Relaxed structures from a DFT study of an As vacancy near the interface of Al2O3 on cation-terminated In0.5Ga0.5As(001)

They can include metastable forms and reference structures, such as a clean host or a free molecule. Learned potentials proposed many of the starting structures, and made any amorphous part.

A periodic cell (Al58As47Ga28H2In28O98, charge -1), relaxed in r2SCAN:
261
Lattice="11.849 0 0 0 11.7451 0 0.4268 0.5867 31.418" pbc="T T T"
In 0.528 0.135 0.148
Ga 9.085 3.149 0.105
In 6.518 5.671 0.065
O 7.926 10.663 0.139
Ga 2.663 3.313 0.335
In 11.428 6.646 0.301
In 6.168 0.115 0.478
Ga 2.958 9.201 0.904
Ga 8.998 9.336 0.882
As 4.405 4.728 1.568
As 7.668 1.853 1.706
As 10.269 4.723 1.664
As 1.57 7.499 1.84
As 7.526 7.565 1.768
As 10.565 10.839 1.943
As 1.705 1.7 1.975
As 4.457 10.692 2.035
In 11.825 3.22 3.249
In 5.927 3.262 3.181
Ga 3.111 6.094 3.202
Ga 8.9 6.137 3.205
Ga 9.039 0.424 3.319
In 0.127 9.16 3.343
In 6.03 9.07 3.371
Ga 3.132 0.396 3.539
As 1.738 4.616 4.651
As 7.521 4.754 4.653
As 10.351 7.569 4.653
As 4.313 7.659 4.712
As 1.693 10.607 4.839
As 7.664 10.63 4.754
As 4.688 1.722 4.949
As 10.146 1.943 4.91
In 0.15 6.129 6.114
In 5.944 6.206 6.142
Ga 9.004 9.047 6.106
In 11.861 0.382 6.187
Ga 3.13 3.207 6.167
Ga 3.041 9.121 6.249
Ga 8.631 3.404 6.417
In 6.48 0.321 6.725
As 1.714 1.762 7.633
As 4.486 4.634 7.641
As 10.361 4.739 7.614
As 1.707 7.584 7.643
As 7.611 7.627 7.614
As 10.326 10.512 7.588
As 4.466 10.563 7.639
In 6.589 3.118 8.441
Ga 8.678 11.801 8.929
Ga 3.138 0.311 9.089
In 11.872 3.164 9.069
Ga 3.064 6.066 9.087
Ga 9.022 6.183 9.085
In 5.955 9.011 9.115
In 11.944 9.078 9.091
As 4.653 1.872 10.292
As 10.178 1.616 10.389
As 7.633 4.623 10.429
As 1.655 4.639 10.528
As 1.697 10.578 10.513
As 4.388 7.515 10.579
As 10.379 7.598 10.585
As 7.559 10.418 10.627
Ga 3.143 3.173 11.842
In 11.862 0.244 11.949
In 6.01 0.34 11.923
Ga 8.984 3.182 11.913
Ga 2.998 9.038 11.948
In 6.05 6.043 11.989
Ga 8.974 8.986 12.049
In 11.963 6.104 12.063
As 1.674 1.792 13.34
As 4.405 10.513 13.308
As 7.628 1.787 13.439
As 4.413 4.606 13.446
As 10.354 4.592 13.49
As 7.641 7.504 13.539
As 1.672 7.629 13.532
As 10.314 10.476 13.475
Ga 3.046 11.999 14.681
In 5.994 9.115 14.829
Ga 8.985 0.282 14.851
Ga 3.067 6.096 14.891
In 5.976 3.157 14.969
In 11.972 3.183 15.013
Ga 9.017 6.011 15.03
In 11.812 8.983 15.039
As 1.611 10.693 16.187
As 4.477 1.448 16.294
As 4.504 7.554 16.344
As 7.463 10.739 16.269
As 10.381 1.577 16.447
As 1.776 4.687 16.448
As 7.637 4.511 16.513
As 10.378 7.413 16.647
Ga 2.906 9.046 17.385
Ga 8.761 9.096 17.471
Ga 3.078 2.9 17.606
In 6.419 6.434 17.768
In 0.426 0.491 17.985
Ga 8.886 2.803 17.97
O 1.537 7.992 18.14
In 6.085 0.382 18.242
In 0.5 6.175 18.265
O 7.387 8.15 18.377
O 1.631 2.12 18.576
O 7.858 1.481 18.905
O 4.342 3.33 18.929
H 9.662 3.668 19
O 2.832 10.013 19.073
O 8.766 10.154 19.099
O 3.386 6.025 19.501
O 4.354 0.699 19.592
Al 1.374 8.978 19.574
O 0.743 4.626 19.748
Al 7.238 9.291 19.739
O 5.742 10.241 19.662
Al 4.595 4.838 19.77
O 6.086 5.832 19.777
O 11.528 9.343 19.831
O 11.678 11.769 19.926
Al 1.176 2.959 20.06
Al 10.21 10.64 20.104
Al 4.058 10.785 20.13
O 11.814 6.967 20.464
Al 4.402 2.248 20.562
Al 8.037 1.478 20.726
O 11.498 2.504 20.829
O 6.302 2.213 20.882
O 2.29 8.324 20.944
Al 3.125 6.817 20.986
O 9.602 0.492 21.095
O 2.623 2.935 21.082
Al 0.487 5.519 21.232
O 7.225 8.211 21.185
Al 6.225 6.715 21.345
Al 11.035 8.346 21.331
O 4.779 4.031 21.363
O 9.617 9.544 21.398
O 8.599 3.098 21.49
Al 11.462 0.833 21.599
O 3.215 10.628 21.791
Al 10.326 3.287 21.947
Al 6.739 3.694 21.895
O 7.375 11.935 21.911
O 2.151 5.664 21.981
O 4.579 6.937 21.977
O 4.335 1.207 22.167
O 10.99 4.915 22.224
O 6.961 5.445 22.349
O 1.275 0.931 22.385
Al 3.099 4.084 22.432
O 9.925 7.397 22.471
Al 8.522 8.558 22.488
O 0.364 9.052 22.523
Al 2.182 9.256 22.463
Al 6.015 1.093 22.605
Al 9.015 11.498 22.792
Al 2.902 12.118 22.817
O 10.899 11.444 23.002
O 11.037 2.35 23.277
O 6.555 2.701 23.345
Al 10.313 6.03 23.485
O 1.635 3.752 23.61
O 2.906 8.108 23.632
O 4.187 4.762 23.693
O 8.581 9.97 23.659
Al 1.055 2.068 23.789
Al 3.828 6.568 23.797
O 7.63 7.694 23.83
Al 11.832 10.231 23.812
O 8.879 1.163 23.944
Al 7.309 5.99 24.037
O 1.816 10.337 24.066
O 8.982 5.18 24.242
O 6.207 0.466 24.375
O 2.828 1.292 24.361
O 11.776 6.363 24.449
Al 7.373 1.782 24.584
Al 1.207 5.107 24.737
O 5.295 6.82 24.738
Al 10.334 1.699 24.921
Al 2.422 8.984 25.099
Al 8.199 8.953 25.094
O 12.117 1.452 25.24
O 6.819 4.803 25.25
O 11.045 9.572 25.239
Al 5.055 4.683 25.253
O 2.651 5.948 25.251
O 6.376 9.558 25.391
O 9.493 7.581 25.565
Al 8.556 4.158 25.732
Al 11.42 7.778 25.715
O 10.264 3.376 25.82
Al 3.72 1.481 25.891
Al 5.417 8.171 25.895
Al 6.113 11.243 25.865
O 7.864 2.529 26.04
O 4.639 3.054 25.977
O 1.263 8.326 26.221
O 3.747 8.761 26.223
O 9.772 0.518 26.29
O 1.058 4.309 26.323
O 4.606 11.826 26.544
O 8.61 9.722 26.69
Al 10.308 10.525 26.704
Al 0.771 1.056 26.847
O 4.538 5.385 26.916
Al 2.635 5.118 27.034
O 2.422 1.504 27.136
Al 11.449 3.673 27.124
O 11.153 6.578 27.07
Al 9.387 6.676 27.076
O 6.578 7.493 27.096
O 12.126 11.185 27.081
O 6.982 12.066 27.222
O 8.714 5.077 27.268
Al 8.482 1.32 27.393
Al 2.623 8.11 27.613
Al 4.866 3.685 27.754
O 11.578 2.067 27.891
O 1.931 6.469 27.992
Al 7.638 8.875 28.04
O 3.116 3.825 28.232
Al 5.599 6.364 28.152
O 10.837 9.468 28.217
O 4.176 7.583 28.437
O 6.054 9.736 28.435
Al 5.444 12.12 28.372
O 4.932 2.108 28.478
O 8.684 2.707 28.533
O 6.247 4.657 28.506
Al 12.121 6.224 28.473
O 8.871 7.501 28.48
Al 0.396 10.406 28.631
Al 7.986 4.268 28.747
O 11.78 4.507 28.714
O 1.99 9.531 28.711
Al 3.101 1.963 28.782
O 9.293 12.106 28.849
O 3.731 11.913 29.157
Al 10.686 1.348 29.285
Al 9.995 8.509 29.479
Al 5.211 8.595 29.45
O 8.449 9.556 29.512
O 11.441 7.211 29.697
O 6.203 7.148 29.768
Al 3.045 10.491 29.796
Al 8.115 11.215 29.807
O 11.827 11.739 29.768
O 6.542 12.048 29.849
O 1.729 2.128 29.942
Al 0.658 3.546 30.059
O 8.328 4.792 30.455
O 10.909 2.674 30.575
O 4.21 9.408 30.614
H 4.097 3.189 30.782
O 1.509 4.648 31.11
O 10.463 8.858 31.195
O 2.177 10.8 31.289

A periodic cell (Al58As47Ga28H2In28O98, charge -1), relaxed in r2SCAN:
261
Lattice="11.849 0 0 0 11.7451 0 0.4268 0.5867 31.418" pbc="T T T"
In 0.557 0.135 0.137
Ga 9.094 3.164 0.092
In 6.545 5.73 0.059
O 7.96 10.679 0.129
Ga 2.733 3.357 0.242
In 11.443 6.667 0.281
In 6.196 0.116 0.479
Ga 2.984 9.199 0.903
Ga 9.013 9.335 0.869
As 4.406 4.813 1.509
As 10.285 4.758 1.642
As 7.696 1.86 1.693
As 1.584 7.508 1.84
As 7.535 7.617 1.802
As 1.84 1.703 1.864
As 10.606 10.806 1.906
As 4.501 10.671 2.038
In 0.146 3.273 3.061
In 5.936 3.344 3.079
Ga 3.148 6.148 3.217
Ga 8.916 6.174 3.209
Ga 9.104 0.396 3.269
In 0.15 9.158 3.354
Ga 3.159 0.391 3.497
In 6.082 9.141 3.471
As 10.416 1.92 4.65
As 1.73 4.683 4.636
As 7.567 4.728 4.609
As 10.327 7.631 4.687
As 4.645 1.847 4.831
As 4.372 7.658 4.77
As 1.756 10.582 4.83
As 7.668 10.8 4.853
Ga 8.702 3.025 6.045
In 0.097 0.395 6.133
Ga 3.108 3.26 6.135
In 11.894 6.08 6.134
Ga 8.951 9.116 6.14
In 6 6.133 6.153
Ga 3.116 9.159 6.317
In 6.707 1.123 6.522
As 10.204 4.553 7.507
As 4.603 10.766 7.481
As 1.743 1.771 7.626
As 1.678 7.567 7.612
As 7.602 7.626 7.616
As 10.351 10.581 7.6
As 4.471 4.624 7.673
In 6.044 2.781 8.879
Ga 3.105 0.204 9.037
In 11.895 3.208 8.998
Ga 8.948 6.058 9.011
In 5.921 9.111 8.988
Ga 3.05 6.096 9.08
In 11.909 9.014 9.086
Ga 9.133 11.711 9.371
As 7.545 4.505 10.385
As 1.629 4.664 10.531
As 10.297 7.519 10.534
As 4.418 7.565 10.527
As 1.661 10.515 10.51
As 4.35 1.704 10.584
As 10.345 1.713 10.557
As 7.532 10.416 10.635
In 6.025 6.022 11.934
Ga 2.992 9.004 11.939
In 6 0.291 12.031
Ga 2.984 3.195 11.978
Ga 8.933 3.206 11.969
Ga 8.938 8.928 12.043
In 11.938 11.937 12.049
In 11.918 6.112 12.053
As 4.37 10.46 13.355
As 1.623 1.781 13.48
As 7.616 1.777 13.481
As 4.386 4.624 13.452
As 10.331 4.601 13.515
As 7.6 7.463 13.533
As 1.65 7.612 13.53
As 10.29 10.431 13.471
Ga 3.053 11.981 14.736
Ga 3.04 6.093 14.908
In 5.973 9.067 14.852
Ga 8.974 11.99 14.866
In 5.944 3.169 14.978
Ga 8.994 6.011 15.045
In 11.796 8.96 15.046
In 11.897 3.18 15.087
As 1.59 10.674 16.202
As 4.477 1.449 16.321
As 7.437 10.713 16.271
As 4.483 7.527 16.373
As 10.342 1.542 16.484
As 7.619 4.502 16.521
As 1.748 4.683 16.465
As 10.361 7.402 16.661
Ga 2.897 9.036 17.395
Ga 8.751 9.089 17.479
Ga 3.062 2.9 17.618
In 6.413 6.424 17.783
In 0.42 0.477 18.002
Ga 8.857 2.791 17.983
O 1.526 7.986 18.148
In 6.076 0.371 18.255
In 0.486 6.174 18.283
O 7.377 8.143 18.387
O 1.616 2.114 18.584
O 7.836 1.47 18.918
O 4.331 3.327 18.935
H 9.637 3.663 19.004
O 2.822 10.012 19.078
O 8.754 10.155 19.101
O 3.379 6.022 19.503
O 4.342 0.697 19.598
Al 1.362 8.976 19.578
Al 7.23 9.289 19.745
O 5.734 10.242 19.663
O 0.734 4.622 19.759
Al 4.585 4.835 19.777
O 6.08 5.823 19.787
O 11.515 9.339 19.825
O 11.672 11.763 19.941
Al 1.165 2.954 20.068
Al 10.2 10.64 20.109
Al 4.048 10.783 20.135
O 11.808 6.964 20.466
Al 4.391 2.244 20.57
Al 8.023 1.475 20.737
O 11.485 2.501 20.829
O 6.29 2.214 20.892
O 2.282 8.32 20.943
Al 3.116 6.813 20.988
O 9.59 0.491 21.098
O 2.615 2.931 21.086
Al 0.478 5.516 21.241
O 7.215 8.211 21.189
Al 11.027 8.345 21.33
O 4.766 4.029 21.37
Al 6.217 6.714 21.351
O 9.609 9.539 21.395
O 8.588 3.098 21.495
Al 11.452 0.835 21.609
O 3.21 10.623 21.791
Al 6.731 3.696 21.903
O 7.364 11.935 21.92
Al 10.315 3.287 21.95
O 2.143 5.662 21.984
O 4.57 6.935 21.976
O 4.325 1.202 22.173
O 10.979 4.915 22.229
O 1.269 0.93 22.387
Al 3.094 4.083 22.433
O 6.95 5.446 22.357
O 9.92 7.397 22.468
Al 8.518 8.559 22.488
O 0.36 9.056 22.518
Al 2.177 9.252 22.461
Al 6.005 1.095 22.615
Al 9.006 11.504 22.797
Al 2.893 12.107 22.824
O 10.891 11.445 23.003
O 11.032 2.348 23.274
O 6.544 2.705 23.353
Al 10.302 6.035 23.49
O 1.632 3.753 23.608
O 2.904 8.109 23.629
O 4.184 4.759 23.695
O 8.582 9.973 23.656
Al 1.056 2.069 23.79
Al 3.829 6.567 23.801
O 7.634 7.699 23.831
Al 11.83 10.235 23.808
O 8.873 1.17 23.945
Al 7.287 6.002 24.047
O 1.817 10.341 24.059
O 8.97 5.188 24.246
O 6.204 0.47 24.38
O 2.824 1.289 24.363
O 11.775 6.368 24.441
Al 7.368 1.787 24.589
Al 1.205 5.113 24.73
O 5.31 6.832 24.716
Al 10.331 1.705 24.922
Al 2.425 8.988 25.095
Al 8.203 8.957 25.091
O 12.114 1.46 25.239
Al 5.057 4.652 25.246
O 2.649 5.956 25.241
O 11.047 9.576 25.234
O 6.814 4.8 25.253
O 6.382 9.563 25.382
O 9.499 7.585 25.558
Al 8.554 4.164 25.732
Al 11.423 7.782 25.709
O 10.264 3.383 25.818
Al 3.725 1.467 25.888
Al 5.424 8.177 25.881
Al 6.12 11.243 25.869
O 7.867 2.535 26.042
O 4.648 3.036 25.971
O 1.266 8.331 26.217
O 3.752 8.759 26.213
O 9.774 0.525 26.288
O 1.062 4.312 26.314
O 4.609 11.814 26.544
O 8.614 9.728 26.683
Al 10.311 10.532 26.698
Al 0.776 1.059 26.841
O 4.543 5.38 26.896
Al 2.642 5.117 27.021
O 2.427 1.497 27.13
Al 11.454 3.676 27.118
O 11.158 6.577 27.059
Al 9.392 6.679 27.067
O 6.584 7.497 27.079
O 12.134 11.186 27.067
O 6.99 12.07 27.22
O 8.712 5.085 27.266
Al 8.486 1.331 27.396
Al 2.631 8.108 27.606
Al 4.873 3.682 27.749
O 11.586 2.071 27.885
O 1.941 6.467 27.98
Al 7.64 8.882 28.03
Al 5.607 6.367 28.137
O 3.121 3.821 28.21
O 10.841 9.478 28.206
O 4.185 7.579 28.428
O 6.05 9.748 28.411
Al 5.455 12.109 28.373
O 4.941 2.102 28.468
O 8.67 2.718 28.537
O 6.245 4.663 28.501
Al 12.131 6.227 28.46
O 8.877 7.509 28.468
Al 0.409 10.405 28.616
Al 7.985 4.282 28.749
O 11.787 4.511 28.706
O 2.001 9.53 28.703
Al 3.112 1.958 28.769
O 9.309 12.119 28.846
O 3.74 11.911 29.155
Al 10.71 1.348 29.287
Al 5.221 8.601 29.433
Al 10.001 8.515 29.462
O 8.45 9.564 29.499
O 6.23 7.169 29.742
O 11.463 7.231 29.675
Al 3.056 10.487 29.793
Al 8.133 11.226 29.802
O 11.852 11.739 29.755
O 6.554 12.043 29.848
O 1.746 2.136 29.928
Al 0.674 3.552 30.048
O 8.335 4.821 30.451
O 10.927 2.681 30.567
O 4.224 9.405 30.606
H 4.171 3.306 30.654
O 1.537 4.659 31.085
O 10.456 8.848 31.176
O 2.198 10.793 31.289

A periodic cell (Al58As47Ga28H2In28O98, charge +2, net moment 1 μB), relaxed in r2SCAN:
261
Lattice="11.849 0 0 0 11.7451 0 0.4268 0.5867 31.418" pbc="T T T"
In 0.476 0.14 0.029
In 6.547 5.651 0.001
Ga 9.124 3.162 0.075
O 7.897 10.641 0.108
Ga 2.666 3.317 0.206
In 11.47 6.64 0.252
In 6.144 0.09 0.425
Ga 8.996 9.324 0.81
Ga 2.939 9.203 0.854
As 4.396 4.77 1.501
As 7.668 1.836 1.634
As 10.277 4.755 1.645
As 7.537 7.551 1.733
As 1.716 1.677 1.827
As 1.572 7.504 1.832
As 10.559 10.822 1.888
As 4.454 10.668 2.009
In 5.942 3.281 3.016
In 0.092 3.268 3.063
Ga 9.008 0.401 3.196
Ga 3.14 6.121 3.169
Ga 8.921 6.171 3.178
In 6.037 9.048 3.322
In 0.108 9.158 3.298
Ga 3.04 0.361 3.403
As 1.705 4.678 4.61
As 7.503 4.734 4.614
As 10.352 1.841 4.691
As 4.489 1.867 4.717
As 4.365 7.633 4.725
As 10.314 7.63 4.67
As 7.654 10.664 4.726
As 1.704 10.576 4.805
Ga 9.227 3.607 5.841
Ga 3.042 3.268 6.131
In 0.145 6.194 6.086
Ga 8.958 9.092 6.14
In 0.097 0.359 6.194
In 5.997 0.355 6.228
In 5.987 6.19 6.18
Ga 3.061 9.108 6.218
As 1.744 1.767 7.633
As 4.412 4.678 7.614
As 10.388 4.725 7.634
As 1.707 7.606 7.648
As 7.614 7.637 7.626
As 10.345 10.554 7.607
As 4.447 10.564 7.685
In 5.975 3.088 8.996
Ga 3.044 0.252 9.126
In 11.966 3.181 9.089
Ga 3.055 6.121 9.12
Ga 8.969 6.159 9.081
In 6.004 9.042 9.13
In 11.926 9.039 9.118
Ga 9.236 11.672 9.44
As 7.625 4.585 10.451
As 4.426 1.695 10.573
As 10.368 1.723 10.592
As 1.665 4.69 10.568
As 4.426 7.547 10.585
As 10.345 7.553 10.588
As 1.66 10.53 10.561
As 7.581 10.449 10.678
Ga 3.044 3.226 12.001
Ga 8.972 3.214 12.037
In 6.053 6.057 12.035
Ga 3.01 9.019 11.992
In 6.048 0.303 12.103
In 11.95 6.122 12.121
Ga 8.984 8.955 12.106
In 11.96 11.96 12.127
As 4.398 10.476 13.374
As 1.675 1.812 13.486
As 7.641 1.805 13.523
As 4.422 4.629 13.492
As 10.322 10.451 13.519
As 10.36 4.613 13.551
As 7.639 7.502 13.576
As 1.673 7.636 13.564
Ga 3.084 12.002 14.762
Ga 3.064 6.112 14.944
In 5.998 9.099 14.906
Ga 9.003 12.012 14.913
In 5.968 3.184 15.048
In 11.937 3.197 15.132
Ga 9.027 6.033 15.093
In 11.821 8.974 15.111
As 1.621 10.699 16.214
As 4.502 1.451 16.344
As 7.461 10.747 16.299
As 4.505 7.542 16.392
As 10.382 1.551 16.505
As 7.653 4.528 16.546
As 1.778 4.704 16.486
As 10.384 7.415 16.697
Ga 2.918 9.053 17.417
Ga 8.77 9.111 17.504
Ga 3.079 2.903 17.635
In 6.436 6.44 17.812
In 0.45 0.469 18.045
Ga 8.893 2.797 18.015
O 1.527 8.016 18.137
In 6.092 0.385 18.309
In 0.534 6.188 18.331
O 7.384 8.171 18.387
O 1.625 2.128 18.579
O 7.863 1.482 18.923
O 4.35 3.34 18.931
H 9.673 3.694 19.007
O 2.828 10.028 19.081
O 8.761 10.177 19.109
O 3.372 6.03 19.501
O 4.337 0.711 19.591
Al 1.362 8.992 19.586
O 5.747 10.27 19.659
O 0.749 4.625 19.765
Al 4.584 4.846 19.783
O 6.076 5.839 19.789
Al 7.24 9.308 19.762
O 11.508 9.34 19.816
O 11.684 11.765 19.964
Al 1.17 2.955 20.075
Al 10.206 10.652 20.128
Al 4.052 10.797 20.147
O 11.822 6.965 20.461
Al 4.397 2.252 20.578
Al 8.035 1.478 20.752
O 11.482 2.507 20.81
O 6.296 2.208 20.887
O 2.286 8.328 20.939
Al 3.121 6.823 20.992
O 9.597 0.495 21.112
O 2.624 2.935 21.083
O 7.216 8.22 21.191
Al 0.489 5.519 21.252
Al 11.026 8.346 21.328
O 4.776 4.03 21.366
Al 6.223 6.723 21.361
O 9.609 9.544 21.401
O 8.589 3.104 21.489
Al 11.445 0.859 21.644
O 3.216 10.622 21.793
Al 10.317 3.294 21.935
Al 6.732 3.696 21.9
O 7.365 11.929 21.919
O 2.153 5.669 21.99
O 4.575 6.938 21.98
O 4.329 1.198 22.166
O 10.988 4.915 22.228
O 1.275 0.93 22.385
Al 3.097 4.084 22.435
O 6.956 5.445 22.351
O 9.921 7.396 22.462
Al 8.519 8.56 22.493
O 0.359 9.062 22.51
Al 2.178 9.254 22.464
Al 6.007 1.092 22.613
Al 8.998 11.502 22.811
Al 2.897 12.106 22.819
O 10.881 11.45 23.034
O 11.035 2.317 23.236
O 6.542 2.705 23.352
Al 10.31 6.036 23.483
O 1.631 3.754 23.603
O 2.903 8.105 23.63
O 4.186 4.757 23.691
O 8.575 9.97 23.667
Al 1.074 2.066 23.788
Al 3.829 6.565 23.796
O 7.624 7.692 23.826
Al 11.829 10.23 23.811
O 8.851 1.182 23.949
Al 7.309 5.989 24.035
O 1.816 10.34 24.06
O 8.982 5.179 24.232
O 6.188 0.472 24.379
O 2.825 1.295 24.355
O 11.783 6.369 24.435
Al 7.346 1.794 24.605
Al 1.212 5.114 24.726
O 5.299 6.805 24.738
Al 10.338 1.68 24.886
Al 8.195 8.944 25.093
Al 2.427 8.989 25.093
O 12.116 1.463 25.231
Al 5.064 4.675 25.239
O 6.829 4.793 25.247
O 11.045 9.56 25.234
O 2.66 5.944 25.255
O 6.374 9.549 25.391
O 9.49 7.57 25.549
Al 8.562 4.146 25.703
Al 11.428 7.776 25.696
O 10.258 3.358 25.776
Al 6.096 11.229 25.849
Al 3.718 1.476 25.876
Al 5.417 8.161 25.886
O 4.649 3.042 25.968
O 7.847 2.528 26.08
O 1.269 8.322 26.214
O 3.752 8.764 26.218
O 9.773 0.503 26.264
O 1.059 4.313 26.311
O 4.595 11.816 26.546
O 8.611 9.703 26.697
Al 10.306 10.511 26.69
Al 0.762 1.058 26.837
O 4.558 5.37 26.916
Al 2.644 5.115 27.018
O 11.159 6.577 27.047
O 2.417 1.501 27.121
Al 11.439 3.674 27.08
Al 9.395 6.656 27.05
O 6.586 7.483 27.089
O 12.116 11.186 27.062
O 6.966 12.053 27.205
O 8.754 5.039 27.254
Al 8.481 1.273 27.351
Al 2.619 8.106 27.595
Al 4.883 3.674 27.734
O 11.581 2.084 27.877
O 1.942 6.46 27.988
Al 7.648 8.837 28.032
Al 5.616 6.341 28.129
O 3.125 3.82 28.22
O 10.835 9.46 28.213
Al 5.425 12.116 28.338
Al 12.129 6.217 28.437
O 4.181 7.575 28.42
O 4.937 2.104 28.476
O 6.298 4.619 28.484
O 8.881 7.463 28.468
O 6.085 9.726 28.456
O 8.857 2.661 28.554
Al 12.22 10.43 28.619
Al 3.104 1.964 28.747
Al 8.043 4.218 28.711
O 11.761 4.509 28.684
O 1.967 9.534 28.7
O 9.245 12.041 28.8
O 3.723 11.916 29.148
Al 10.536 1.445 29.207
Al 5.208 8.582 29.432
Al 10.008 8.48 29.454
O 8.45 9.495 29.538
O 11.448 7.188 29.678
O 11.747 11.793 29.721
O 6.199 7.128 29.752
Al 3.033 10.487 29.76
Al 8.075 11.158 29.759
O 6.524 12.04 29.823
O 1.756 2.154 29.938
Al 0.653 3.55 30.001
O 8.345 4.763 30.435
O 10.91 2.694 30.576
O 4.196 9.402 30.594
H 4.178 3.28 30.699
O 1.49 4.659 31.079
O 10.486 8.832 31.181
O 2.155 10.804 31.259
